Relaxed structures from a DFT study of these cases:
- a 2-atom Ag cluster on Ru(0001), with a full layer of H in fcc hollows
- a single Ag adatom on Ru(0001), with a full layer of H in fcc hollows
- a 3-atom Ag cluster on Ru(0001), with a full layer of H in fcc hollows
- a 4-atom Ag cluster on Ru(0001), with a full layer of H in fcc hollows
- a 5-atom Ag cluster on Ru(0001), with a full layer of H in fcc hollows
- a 6-atom Ag cluster on Ru(0001), with a full layer of H in fcc hollows

They can include metastable forms and reference structures, such as a clean host or a free molecule. Learned potentials proposed many of the starting structures, and made any amorphous part.

A slab (Ag5H16Ru64), relaxed in RPBE with the first 32 atoms held:
85
Lattice="10.788 0 0 -5.394 9.3427 0 0 0 25.9" pbc="T T F"
Ru -0.002 1.559 2
Ru 2.695 1.559 2
Ru 5.392 1.559 2
Ru 8.089 1.559 2
Ru -1.35 3.894 2
Ru 1.347 3.894 2
Ru 4.044 3.894 2
Ru 6.741 3.894 2
Ru -2.699 6.23 2
Ru -0.002 6.23 2
Ru 2.695 6.23 2
Ru 5.392 6.23 2
Ru -4.047 8.566 2
Ru -1.35 8.566 2
Ru 1.347 8.566 2
Ru 4.044 8.566 2
Ru 1.347 0.78 4.126
Ru 4.044 0.78 4.126
Ru 6.741 0.78 4.126
Ru 9.438 0.78 4.126
Ru -0.002 3.116 4.126
Ru 2.695 3.116 4.126
Ru 5.392 3.116 4.126
Ru 8.089 3.116 4.126
Ru -1.35 5.452 4.126
Ru 1.347 5.452 4.126
Ru 4.044 5.452 4.126
Ru 6.741 5.452 4.126
Ru -2.699 7.787 4.126
Ru -0.002 7.787 4.126
Ru 2.695 7.787 4.126
Ru 5.392 7.787 4.126
Ru 0.002 1.558 6.273
Ru 2.696 1.557 6.296
Ru 5.389 1.557 6.274
Ru 8.087 1.56 6.276
Ru -1.351 3.895 6.261
Ru 1.347 3.898 6.284
Ru 4.042 3.895 6.278
Ru 6.741 3.898 6.274
Ru -2.699 6.229 6.294
Ru 0.002 6.228 6.294
Ru 2.692 6.228 6.284
Ru 5.394 6.231 6.296
Ru -4.051 8.568 6.254
Ru -1.35 8.567 6.294
Ru 1.346 8.566 6.261
Ru 4.046 8.563 6.274
Ru 1.331 0.788 8.449
Ru 6.753 0.785 8.42
Ru 9.428 0.786 8.425
Ru -0.006 3.107 8.417
Ru 2.703 3.13 8.429
Ru 5.387 3.119 8.421
Ru 8.091 3.103 8.42
Ru -1.354 5.419 8.449
Ru 4.036 5.438 8.429
Ru -2.716 7.797 8.403
Ru 0.025 7.807 8.448
Ru 2.7 7.795 8.417
Ru 5.378 7.797 8.449
Ru 4.055 0.795 8.473
Ru 1.364 5.442 8.475
Ru 6.733 5.434 8.473
H -1.347 7.007 9.375
H 8.092 0.013 9.486
H 10.716 0.043 9.55
H 1.332 2.334 9.479
H 4.054 2.339 9.499
H 6.75 2.332 9.474
H 9.43 2.329 9.486
H 0.036 4.608 9.529
H 2.688 4.677 9.52
H 5.396 4.663 9.499
H 1.422 7.008 9.53
H 4.039 7.024 9.479
H 5.443 0.054 9.556
H 2.711 0.271 9.578
H 8.069 4.603 9.556
H 6.512 6.859 9.579
Ag -2.763 6.096 11.019
Ag -4.119 8.607 11.007
Ag -1.265 8.69 11.019
Ag 0.142 6.147 11.065
Ag -1.437 7.059 13.241

A slab (Ag5H16Ru64), relaxed in PBEsol with the first 32 atoms held:
85
Lattice="10.788 0 0 -5.394 9.3427 0 0 0 25.9" pbc="T T F"
Ru -0.002 1.559 2
Ru 2.695 1.559 2
Ru 5.392 1.559 2
Ru 8.089 1.559 2
Ru -1.35 3.894 2
Ru 1.347 3.894 2
Ru 4.044 3.894 2
Ru 6.741 3.894 2
Ru -2.699 6.23 2
Ru -0.002 6.23 2
Ru 2.695 6.23 2
Ru 5.392 6.23 2
Ru -4.047 8.566 2
Ru -1.35 8.566 2
Ru 1.347 8.566 2
Ru 4.044 8.566 2
Ru 1.347 0.78 4.126
Ru 4.044 0.78 4.126
Ru 6.741 0.78 4.126
Ru 9.438 0.78 4.126
Ru -0.002 3.116 4.126
Ru 2.695 3.116 4.126
Ru 5.392 3.116 4.126
Ru 8.089 3.116 4.126
Ru -1.35 5.452 4.126
Ru 1.347 5.452 4.126
Ru 4.044 5.452 4.126
Ru 6.741 5.452 4.126
Ru -2.699 7.787 4.126
Ru -0.002 7.787 4.126
Ru 2.695 7.787 4.126
Ru 5.392 7.787 4.126
Ru 0.002 1.558 6.221
Ru 2.696 1.559 6.237
Ru 5.39 1.557 6.22
Ru 8.088 1.559 6.22
Ru -1.351 3.893 6.207
Ru 1.347 3.898 6.229
Ru 4.042 3.895 6.223
Ru 6.741 3.898 6.22
Ru -2.701 6.226 6.233
Ru 0.004 6.227 6.235
Ru 2.693 6.228 6.229
Ru 5.393 6.23 6.238
Ru -4.054 8.57 6.2
Ru -1.347 8.57 6.233
Ru 1.348 8.567 6.207
Ru 4.046 8.563 6.221
Ru 1.336 0.786 8.344
Ru 6.755 0.785 8.317
Ru 9.428 0.786 8.321
Ru -0.008 3.107 8.316
Ru 2.703 3.134 8.326
Ru 5.386 3.12 8.317
Ru 8.092 3.101 8.317
Ru -1.355 5.409 8.333
Ru 4.032 5.436 8.326
Ru -2.719 7.799 8.276
Ru 0.033 7.813 8.333
Ru 2.7 7.797 8.316
Ru 5.383 7.793 8.345
Ru 4.051 0.796 8.363
Ru 1.364 5.441 8.363
Ru 6.731 5.438 8.363
H -1.35 7.009 9.209
H 8.094 0.011 9.367
H 10.719 0.04 9.434
H 5.442 0.058 9.432
H 1.325 2.338 9.352
H 4.064 2.342 9.372
H 6.746 2.334 9.352
H 9.432 2.329 9.367
H 0.039 4.608 9.412
H 8.065 4.602 9.432
H 2.688 4.677 9.398
H 5.399 4.653 9.372
H 1.423 7.006 9.412
H 4.032 7.028 9.352
H 2.717 0.46 9.533
H 6.35 6.758 9.535
Ag -4.057 8.572 10.714
Ag -2.763 6.152 10.755
Ag 0.056 6.196 10.789
Ag -1.314 8.66 10.755
Ag -1.458 7.07 12.896

A slab (Ag6H16Ru64), relaxed in r2SCAN+rVV10 with the first 32 atoms held:
86
Lattice="10.788 0 0 -5.394 9.3427 0 0 0 25.9" pbc="T T F"
Ru -0.002 1.559 2
Ru 2.695 1.559 2
Ru 5.392 1.559 2
Ru 8.089 1.559 2
Ru -1.35 3.894 2
Ru 1.347 3.894 2
Ru 4.044 3.894 2
Ru 6.741 3.894 2
Ru -2.699 6.23 2
Ru -0.002 6.23 2
Ru 2.695 6.23 2
Ru 5.392 6.23 2
Ru -4.047 8.566 2
Ru -1.35 8.566 2
Ru 1.347 8.566 2
Ru 4.044 8.566 2
Ru 1.347 0.78 4.126
Ru 4.044 0.78 4.126
Ru 6.741 0.78 4.126
Ru 9.438 0.78 4.126
Ru -0.002 3.116 4.126
Ru 2.695 3.116 4.126
Ru 5.392 3.116 4.126
Ru 8.089 3.116 4.126
Ru -1.35 5.452 4.126
Ru 1.347 5.452 4.126
Ru 4.044 5.452 4.126
Ru 6.741 5.452 4.126
Ru -2.699 7.787 4.126
Ru -0.002 7.787 4.126
Ru 2.695 7.787 4.126
Ru 5.392 7.787 4.126
Ru 0 1.561 6.236
Ru 2.692 1.556 6.227
Ru 8.087 1.56 6.224
Ru -1.348 3.893 6.23
Ru 1.341 3.896 6.208
Ru 4.048 3.898 6.248
Ru 6.738 3.894 6.221
Ru -2.698 6.232 6.236
Ru -0.002 6.228 6.216
Ru 5.391 6.228 6.22
Ru -4.044 8.567 6.234
Ru -1.356 8.563 6.218
Ru 1.351 8.565 6.242
Ru 4.045 8.563 6.232
Ru 5.398 1.561 6.254
Ru 2.698 6.232 6.251
Ru 4.003 0.769 8.312
Ru 9.432 0.778 8.328
Ru 2.672 3.115 8.31
Ru 8.089 3.118 8.333
Ru -1.354 5.448 8.335
Ru 1.333 5.445 8.343
Ru 6.741 5.452 8.33
Ru -0.016 7.749 8.337
Ru 5.387 7.78 8.329
Ru 1.343 0.784 8.374
Ru 6.79 0.805 8.364
Ru -0.007 3.117 8.358
Ru 5.429 3.137 8.375
Ru 4.065 5.47 8.361
Ru -2.706 7.774 8.363
Ru 2.721 7.796 8.361
H 5.401 0.015 9.174
H 4.076 2.332 9.235
H -1.353 2.357 9.371
H 6.776 2.367 9.449
H -2.689 4.674 9.373
H -0.067 4.69 9.445
H 2.711 4.99 9.436
H -1.402 6.941 9.441
H 1.385 6.936 9.394
H -4.035 7.008 9.38
H 4.047 7.011 9.404
H -5.385 9.339 9.368
H 2.784 9.335 9.44
H 1.05 2.139 9.507
H 5.428 4.717 9.452
H -2.868 9.261 9.474
Ag 1.316 3.943 10.799
Ag 1.412 8.484 10.831
Ag 2.673 1.562 10.936
Ag 4.062 3.968 10.871
Ag -1.34 8.488 10.872
Ag 5.464 1.553 10.973

A slab (Ag6H16Ru64), relaxed in r2SCAN+rVV10 with the first 32 atoms held:
86
Lattice="10.788 0 0 -5.394 9.3427 0 0 0 25.9" pbc="T T F"
Ru -0.002 1.559 2
Ru 2.695 1.559 2
Ru 5.392 1.559 2
Ru 8.089 1.559 2
Ru -1.35 3.894 2
Ru 1.347 3.894 2
Ru 4.044 3.894 2
Ru 6.741 3.894 2
Ru -2.699 6.23 2
Ru -0.002 6.23 2
Ru 2.695 6.23 2
Ru 5.392 6.23 2
Ru -4.047 8.566 2
Ru -1.35 8.566 2
Ru 1.347 8.566 2
Ru 4.044 8.566 2
Ru 1.347 0.78 4.126
Ru 4.044 0.78 4.126
Ru 6.741 0.78 4.126
Ru 9.438 0.78 4.126
Ru -0.002 3.116 4.126
Ru 2.695 3.116 4.126
Ru 5.392 3.116 4.126
Ru 8.089 3.116 4.126
Ru -1.35 5.452 4.126
Ru 1.347 5.452 4.126
Ru 4.044 5.452 4.126
Ru 6.741 5.452 4.126
Ru -2.699 7.787 4.126
Ru -0.002 7.787 4.126
Ru 2.695 7.787 4.126
Ru 5.392 7.787 4.126
Ru 0 1.558 6.222
Ru 2.692 1.561 6.246
Ru 5.397 1.56 6.209
Ru 8.088 1.558 6.228
Ru -1.351 3.897 6.234
Ru 1.348 3.893 6.22
Ru 4.04 3.897 6.249
Ru 6.74 3.893 6.214
Ru -2.694 6.227 6.218
Ru -0.005 6.231 6.233
Ru 2.694 6.228 6.233
Ru 5.388 6.229 6.241
Ru -1.348 8.565 6.227
Ru 1.345 8.568 6.235
Ru 4.046 8.567 6.224
Ru -4.053 8.568 6.253
Ru 4.066 0.78 8.32
Ru 9.434 0.783 8.335
Ru -0.004 3.118 8.331
Ru 5.408 3.114 8.34
Ru 8.094 3.111 8.334
Ru 1.348 5.447 8.331
Ru 6.752 5.415 8.339
Ru -2.661 7.779 8.313
Ru 2.696 7.788 8.331
Ru 1.312 0.801 8.376
Ru 6.752 0.783 8.354
Ru 2.671 3.135 8.357
Ru -1.342 5.438 8.362
Ru 4.018 5.458 8.362
Ru 0.004 7.785 8.365
Ru 5.344 7.811 8.363
H 6.732 7.022 9.183
H -2.733 9.337 9.245
H 8.086 0.014 9.378
H 10.75 0.034 9.449
H 9.429 2.341 9.376
H 6.802 2.359 9.444
H 4.027 2.577 9.399
H -2.652 4.609 9.44
H 5.346 4.596 9.403
H -0.015 4.671 9.383
H 2.695 4.674 9.405
H 1.34 7.012 9.375
H 3.954 7.002 9.438
H 1.309 2.381 9.452
H -1.197 6.934 9.466
H 0.2 9.204 9.459
Ag 5.424 1.623 10.812
Ag 5.324 6.147 10.832
Ag 2.669 1.64 10.88
Ag -2.71 6.157 10.873
Ag -1.336 8.577 10.939
Ag -4.129 8.566 10.966

A slab (Ag6H16Ru64), relaxed in r2SCAN+rVV10 with the first 32 atoms held:
86
Lattice="10.788 0 0 -5.394 9.3427 0 0 0 25.9" pbc="T T F"
Ru -0.002 1.559 2
Ru 2.695 1.559 2
Ru 5.392 1.559 2
Ru 8.089 1.559 2
Ru -1.35 3.894 2
Ru 1.347 3.894 2
Ru 4.044 3.894 2
Ru 6.741 3.894 2
Ru -2.699 6.23 2
Ru -0.002 6.23 2
Ru 2.695 6.23 2
Ru 5.392 6.23 2
Ru -4.047 8.566 2
Ru -1.35 8.566 2
Ru 1.347 8.566 2
Ru 4.044 8.566 2
Ru 1.347 0.78 4.126
Ru 4.044 0.78 4.126
Ru 6.741 0.78 4.126
Ru 9.438 0.78 4.126
Ru -0.002 3.116 4.126
Ru 2.695 3.116 4.126
Ru 5.392 3.116 4.126
Ru 8.089 3.116 4.126
Ru -1.35 5.452 4.126
Ru 1.347 5.452 4.126
Ru 4.044 5.452 4.126
Ru 6.741 5.452 4.126
Ru -2.699 7.787 4.126
Ru -0.002 7.787 4.126
Ru 2.695 7.787 4.126
Ru 5.392 7.787 4.126
Ru 0.001 1.559 6.233
Ru 2.692 1.557 6.205
Ru 5.394 1.558 6.246
Ru 8.091 1.557 6.23
Ru -1.348 3.895 6.234
Ru 1.345 3.892 6.246
Ru 4.048 3.895 6.242
Ru 6.74 3.896 6.224
Ru -2.694 6.229 6.237
Ru -0.008 6.232 6.209
Ru 5.389 6.231 6.218
Ru -4.047 8.566 6.23
Ru -1.349 8.562 6.22
Ru 1.349 8.565 6.245
Ru 4.041 8.563 6.226
Ru 2.699 6.236 6.251
Ru 1.35 0.765 8.35
Ru 4.034 0.769 8.339
Ru 6.762 0.8 8.339
Ru 9.424 0.782 8.332
Ru 2.692 3.084 8.305
Ru 8.079 3.102 8.33
Ru 1.314 5.458 8.315
Ru 6.742 5.46 8.328
Ru -2.709 7.781 8.333
Ru 0 7.787 8.348
Ru 5.396 7.787 8.329
Ru -0.014 3.122 8.383
Ru 5.42 3.12 8.363
Ru -1.354 5.452 8.356
Ru 4.085 5.469 8.371
Ru 2.699 7.809 8.376
H 2.699 4.66 9.209
H 0.007 0.004 9.367
H 5.354 0.002 9.353
H 8.123 0.006 9.397
H 4.236 2.229 9.398
H 1.181 2.26 9.436
H 6.734 2.346 9.404
H 9.446 2.319 9.378
H -2.707 4.694 9.359
H -4.038 7.011 9.383
H -1.419 7.033 9.436
H 4.081 7.058 9.443
H -2.706 9.288 9.446
H -0.38 4.415 9.549
H 5.465 4.678 9.451
H 1.353 7.559 9.526
Ag 2.727 1.471 10.827
Ag 4.176 3.903 10.834
Ag -0.042 6.303 10.775
Ag 1.269 3.906 10.87
Ag 2.695 6.308 10.851
Ag 2.754 3.146 12.986

A slab (Ag6H16Ru64), relaxed in r2SCAN+rVV10 with the first 32 atoms held:
86
Lattice="10.788 0 0 -5.394 9.3427 0 0 0 25.9" pbc="T T F"
Ru -0.002 1.559 2
Ru 2.695 1.559 2
Ru 5.392 1.559 2
Ru 8.089 1.559 2
Ru -1.35 3.894 2
Ru 1.347 3.894 2
Ru 4.044 3.894 2
Ru 6.741 3.894 2
Ru -2.699 6.23 2
Ru -0.002 6.23 2
Ru 2.695 6.23 2
Ru 5.392 6.23 2
Ru -4.047 8.566 2
Ru -1.35 8.566 2
Ru 1.347 8.566 2
Ru 4.044 8.566 2
Ru 1.347 0.78 4.126
Ru 4.044 0.78 4.126
Ru 6.741 0.78 4.126
Ru 9.438 0.78 4.126
Ru -0.002 3.116 4.126
Ru 2.695 3.116 4.126
Ru 5.392 3.116 4.126
Ru 8.089 3.116 4.126
Ru -1.35 5.452 4.126
Ru 1.347 5.452 4.126
Ru 4.044 5.452 4.126
Ru 6.741 5.452 4.126
Ru -2.699 7.787 4.126
Ru -0.002 7.787 4.126
Ru 2.695 7.787 4.126
Ru 5.392 7.787 4.126
Ru -0.001 1.558 6.224
Ru 2.689 1.561 6.218
Ru 5.398 1.562 6.247
Ru 8.089 1.559 6.224
Ru -1.351 3.894 6.228
Ru 1.345 3.896 6.219
Ru 4.044 3.899 6.244
Ru 6.74 3.894 6.225
Ru -2.699 6.231 6.225
Ru -0.001 6.229 6.219
Ru 2.7 6.233 6.24
Ru 5.388 6.231 6.233
Ru -4.048 8.566 6.244
Ru -1.351 8.559 6.218
Ru 1.351 8.564 6.245
Ru 4.042 8.562 6.233
Ru 4.015 0.763 8.293
Ru 9.446 0.784 8.328
Ru -0.013 3.124 8.335
Ru 2.651 3.126 8.349
Ru 8.106 3.125 8.332
Ru -1.348 5.438 8.335
Ru 1.332 5.443 8.325
Ru 6.748 5.457 8.328
Ru -0.015 7.743 8.35
Ru 5.387 7.784 8.339
Ru 1.324 0.788 8.359
Ru 6.782 0.805 8.367
Ru 5.435 3.138 8.367
Ru 4.052 5.473 8.364
Ru -2.703 7.763 8.359
Ru 2.719 7.782 8.363
H 5.383 0.015 9.207
H 4.051 2.323 9.207
H 0.004 0.011 9.385
H 8.181 0.002 9.419
H -1.349 2.346 9.377
H 1.27 2.346 9.443
H 6.814 2.38 9.448
H -2.691 4.67 9.377
H -0.009 4.668 9.388
H 2.647 4.74 9.403
H 5.438 4.752 9.419
H -1.381 6.939 9.443
H 1.381 6.932 9.404
H -4.036 7.009 9.385
H 4.038 7.005 9.416
H -2.836 9.264 9.412
Ag 2.602 1.596 10.842
Ag 4.03 3.969 10.832
Ag -1.363 8.471 10.844
Ag 1.407 8.514 10.831
Ag 5.554 1.65 10.855
Ag 4.149 0.851 12.952

A slab (Ag6H16Ru64), relaxed in RPBE with the first 32 atoms held:
86
Lattice="10.788 0 0 -5.394 9.3427 0 0 0 25.9" pbc="T T F"
Ru -0.002 1.559 2
Ru 2.695 1.559 2
Ru 5.392 1.559 2
Ru 8.089 1.559 2
Ru -1.35 3.894 2
Ru 1.347 3.894 2
Ru 4.044 3.894 2
Ru 6.741 3.894 2
Ru -2.699 6.23 2
Ru -0.002 6.23 2
Ru 2.695 6.23 2
Ru 5.392 6.23 2
Ru -4.047 8.566 2
Ru -1.35 8.566 2
Ru 1.347 8.566 2
Ru 4.044 8.566 2
Ru 1.347 0.78 4.126
Ru 4.044 0.78 4.126
Ru 6.741 0.78 4.126
Ru 9.438 0.78 4.126
Ru -0.002 3.116 4.126
Ru 2.695 3.116 4.126
Ru 5.392 3.116 4.126
Ru 8.089 3.116 4.126
Ru -1.35 5.452 4.126
Ru 1.347 5.452 4.126
Ru 4.044 5.452 4.126
Ru 6.741 5.452 4.126
Ru -2.699 7.787 4.126
Ru -0.002 7.787 4.126
Ru 2.695 7.787 4.126
Ru 5.392 7.787 4.126
Ru 0 1.56 6.283
Ru 2.695 1.56 6.276
Ru 5.396 1.56 6.31
Ru 8.086 1.558 6.271
Ru -1.349 3.893 6.275
Ru 1.344 3.894 6.259
Ru 4.044 3.894 6.299
Ru 6.737 3.893 6.27
Ru -2.699 6.233 6.281
Ru -0.001 6.231 6.262
Ru 2.697 6.232 6.299
Ru 5.391 6.229 6.265
Ru -4.043 8.567 6.279
Ru -1.353 8.563 6.268
Ru 1.349 8.566 6.291
Ru 4.043 8.564 6.28
Ru 4.019 0.776 8.417
Ru 9.435 0.78 8.42
Ru 2.679 3.112 8.419
Ru 8.089 3.115 8.423
Ru -1.357 5.448 8.421
Ru 1.33 5.45 8.429
Ru 4.065 5.467 8.448
Ru 6.741 5.454 8.42
Ru -0.011 7.763 8.435
Ru 5.391 7.783 8.418
Ru 1.344 0.781 8.463
Ru 6.772 0.796 8.463
Ru -0.012 3.119 8.45
Ru 5.415 3.13 8.484
Ru -2.704 7.777 8.462
Ru 2.716 7.793 8.461
H 5.391 0.02 9.367
H 4.075 2.314 9.415
H 0.004 0.002 9.481
H -1.35 2.346 9.484
H -2.694 4.676 9.477
H -0.07 4.693 9.547
H 2.71 4.846 9.486
H -1.397 6.944 9.545
H 1.393 6.937 9.513
H -4.038 7.009 9.49
H 4.044 7.011 9.509
H 2.785 9.34 9.545
H 1.17 2.211 9.561
H 6.771 2.362 9.552
H 5.43 4.717 9.558
H -2.821 9.287 9.565
Ag 1.258 4.002 11.046
Ag 4.085 4.021 11.116
Ag -1.33 8.432 11.115
Ag 1.493 8.453 11.074
Ag 2.658 1.572 11.245
Ag 5.507 1.548 11.328

A slab (Ag6H16Ru64), relaxed in PBEsol with the first 32 atoms held:
86
Lattice="10.788 0 0 -5.394 9.3427 0 0 0 25.9" pbc="T T F"
Ru -0.002 1.559 2
Ru 2.695 1.559 2
Ru 5.392 1.559 2
Ru 8.089 1.559 2
Ru -1.35 3.894 2
Ru 1.347 3.894 2
Ru 4.044 3.894 2
Ru 6.741 3.894 2
Ru -2.699 6.23 2
Ru -0.002 6.23 2
Ru 2.695 6.23 2
Ru 5.392 6.23 2
Ru -4.047 8.566 2
Ru -1.35 8.566 2
Ru 1.347 8.566 2
Ru 4.044 8.566 2
Ru 1.347 0.78 4.126
Ru 4.044 0.78 4.126
Ru 6.741 0.78 4.126
Ru 9.438 0.78 4.126
Ru -0.002 3.116 4.126
Ru 2.695 3.116 4.126
Ru 5.392 3.116 4.126
Ru 8.089 3.116 4.126
Ru -1.35 5.452 4.126
Ru 1.347 5.452 4.126
Ru 4.044 5.452 4.126
Ru 6.741 5.452 4.126
Ru -2.699 7.787 4.126
Ru -0.002 7.787 4.126
Ru 2.695 7.787 4.126
Ru 5.392 7.787 4.126
Ru 0 1.561 6.228
Ru 2.692 1.557 6.221
Ru 5.397 1.56 6.246
Ru 8.087 1.56 6.216
Ru -1.348 3.893 6.221
Ru 1.341 3.895 6.203
Ru 4.047 3.897 6.24
Ru 6.739 3.894 6.214
Ru -2.698 6.232 6.227
Ru -0.001 6.228 6.21
Ru 2.698 6.232 6.242
Ru 5.391 6.228 6.213
Ru -4.045 8.567 6.228
Ru -1.355 8.562 6.213
Ru 1.35 8.565 6.235
Ru 4.044 8.563 6.224
Ru 4.003 0.769 8.3
Ru 9.431 0.778 8.313
Ru -0.008 3.115 8.344
Ru 2.672 3.115 8.297
Ru 8.09 3.118 8.318
Ru -1.356 5.447 8.32
Ru 1.336 5.445 8.331
Ru 4.061 5.47 8.348
Ru 6.74 5.452 8.316
Ru -0.016 7.748 8.326
Ru -2.708 7.772 8.348
Ru 2.721 7.795 8.348
Ru 5.386 7.78 8.315
Ru 1.34 0.785 8.36
Ru 6.79 0.806 8.351
Ru 5.429 3.138 8.36
H 5.401 0.014 9.178
H 4.072 2.332 9.237
H -1.356 2.352 9.355
H 6.785 2.372 9.443
H -2.692 4.674 9.357
H -0.069 4.692 9.436
H 5.431 4.723 9.445
H -1.401 6.937 9.437
H 1.386 6.936 9.395
H -4.04 7.006 9.365
H 4.048 7.012 9.388
H 2.792 9.337 9.434
H 5.395 9.338 9.352
H 0.998 2.114 9.538
H 2.709 5.037 9.468
H -2.899 9.24 9.488
Ag 1.319 3.924 10.738
Ag 4.051 3.957 10.803
Ag -1.346 8.507 10.805
Ag 1.4 8.515 10.777
Ag 2.667 1.555 10.861
Ag 5.45 1.568 10.896

A slab (Ag6H16Ru64), relaxed in RPBE with the first 32 atoms held:
86
Lattice="10.788 0 0 -5.394 9.3427 0 0 0 25.9" pbc="T T F"
Ru -0.002 1.559 2
Ru 2.695 1.559 2
Ru 5.392 1.559 2
Ru 8.089 1.559 2
Ru -1.35 3.894 2
Ru 1.347 3.894 2
Ru 4.044 3.894 2
Ru 6.741 3.894 2
Ru -2.699 6.23 2
Ru -0.002 6.23 2
Ru 2.695 6.23 2
Ru 5.392 6.23 2
Ru -4.047 8.566 2
Ru -1.35 8.566 2
Ru 1.347 8.566 2
Ru 4.044 8.566 2
Ru 1.347 0.78 4.126
Ru 4.044 0.78 4.126
Ru 6.741 0.78 4.126
Ru 9.438 0.78 4.126
Ru -0.002 3.116 4.126
Ru 2.695 3.116 4.126
Ru 5.392 3.116 4.126
Ru 8.089 3.116 4.126
Ru -1.35 5.452 4.126
Ru 1.347 5.452 4.126
Ru 4.044 5.452 4.126
Ru 6.741 5.452 4.126
Ru -2.699 7.787 4.126
Ru -0.002 7.787 4.126
Ru 2.695 7.787 4.126
Ru 5.392 7.787 4.126
Ru 0.002 1.56 6.28
Ru 2.692 1.559 6.253
Ru 5.392 1.559 6.295
Ru 8.091 1.557 6.277
Ru -1.346 3.895 6.284
Ru 1.347 3.893 6.302
Ru 4.046 3.895 6.295
Ru 6.74 3.894 6.27
Ru -2.694 6.228 6.284
Ru -0.006 6.231 6.256
Ru 2.698 6.233 6.304
Ru 5.387 6.229 6.266
Ru -4.047 8.568 6.276
Ru -1.348 8.564 6.266
Ru 1.348 8.562 6.294
Ru 4.041 8.563 6.271
Ru 1.349 0.767 8.448
Ru 4.036 0.771 8.435
Ru 6.76 0.797 8.426
Ru 9.428 0.782 8.419
Ru 2.693 3.093 8.406
Ru 8.082 3.104 8.418
Ru 1.321 5.456 8.416
Ru 6.743 5.457 8.415
Ru -2.709 7.78 8.416
Ru 0.001 7.785 8.444
Ru 5.395 7.788 8.415
Ru -0.009 3.122 8.493
Ru 5.415 3.119 8.466
Ru -1.352 5.452 8.455
Ru 4.077 5.465 8.483
Ru 2.699 7.806 8.473
H 2.695 4.661 9.388
H 0.005 0.002 9.476
H 5.356 0.002 9.465
H 8.123 0.01 9.502
H 4.233 2.228 9.531
H 6.74 2.344 9.509
H 9.443 2.316 9.49
H -2.709 4.692 9.47
H -4.039 7.01 9.481
H -1.426 7.037 9.547
H 1.188 2.262 9.571
H 5.468 4.677 9.573
H 4.083 7.063 9.56
H 1.353 7.541 9.64
H -2.706 9.28 9.554
H -0.355 4.427 9.669
Ag 2.735 1.406 11.029
Ag 4.218 3.894 11.05
Ag -0.096 6.341 10.99
Ag 1.265 3.899 11.102
Ag 2.707 6.373 11.073
Ag 2.796 3.061 13.288

A slab (Ag6H16Ru64), relaxed in PBEsol with the first 32 atoms held:
86
Lattice="10.788 0 0 -5.394 9.3427 0 0 0 25.9" pbc="T T F"
Ru -0.002 1.559 2
Ru 2.695 1.559 2
Ru 5.392 1.559 2
Ru 8.089 1.559 2
Ru -1.35 3.894 2
Ru 1.347 3.894 2
Ru 4.044 3.894 2
Ru 6.741 3.894 2
Ru -2.699 6.23 2
Ru -0.002 6.23 2
Ru 2.695 6.23 2
Ru 5.392 6.23 2
Ru -4.047 8.566 2
Ru -1.35 8.566 2
Ru 1.347 8.566 2
Ru 4.044 8.566 2
Ru 1.347 0.78 4.126
Ru 4.044 0.78 4.126
Ru 6.741 0.78 4.126
Ru 9.438 0.78 4.126
Ru -0.002 3.116 4.126
Ru 2.695 3.116 4.126
Ru 5.392 3.116 4.126
Ru 8.089 3.116 4.126
Ru -1.35 5.452 4.126
Ru 1.347 5.452 4.126
Ru 4.044 5.452 4.126
Ru 6.741 5.452 4.126
Ru -2.699 7.787 4.126
Ru -0.002 7.787 4.126
Ru 2.695 7.787 4.126
Ru 5.392 7.787 4.126
Ru 0 1.559 6.225
Ru 2.692 1.557 6.201
Ru 5.394 1.558 6.237
Ru 8.091 1.557 6.222
Ru -1.349 3.895 6.226
Ru 1.346 3.892 6.238
Ru 4.047 3.895 6.235
Ru 6.741 3.895 6.216
Ru -2.694 6.229 6.227
Ru -0.007 6.231 6.205
Ru 2.698 6.235 6.243
Ru 5.389 6.231 6.212
Ru -4.047 8.566 6.221
Ru -1.348 8.563 6.214
Ru 1.349 8.565 6.236
Ru 4.041 8.563 6.219
Ru 1.349 0.763 8.336
Ru 4.035 0.768 8.327
Ru 6.761 0.798 8.324
Ru 9.425 0.781 8.317
Ru 2.693 3.085 8.296
Ru 5.42 3.12 8.349
Ru 8.08 3.102 8.316
Ru -1.355 5.452 8.342
Ru 1.316 5.457 8.305
Ru 6.744 5.459 8.313
Ru -2.709 7.78 8.316
Ru 0.001 7.788 8.335
Ru 5.397 7.788 8.315
Ru -0.014 3.123 8.366
Ru 4.086 5.469 8.358
Ru 2.699 7.808 8.36
H 2.698 4.661 9.213
H 5.358 0.003 9.342
H -2.709 4.69 9.345
H 0.004 0.004 9.353
H 8.12 0.008 9.379
H 4.246 2.224 9.403
H 1.173 2.253 9.433
H 6.738 2.344 9.385
H 9.443 2.319 9.361
H 5.469 4.678 9.441
H -4.04 7.01 9.364
H -1.416 7.034 9.424
H 4.083 7.062 9.432
H -2.705 9.287 9.436
H 1.353 7.589 9.534
H -0.407 4.404 9.553
Ag -0.029 6.289 10.717
Ag 2.72 1.489 10.77
Ag 1.273 3.906 10.816
Ag 4.157 3.906 10.783
Ag 2.691 6.299 10.79
Ag 2.745 3.143 12.928
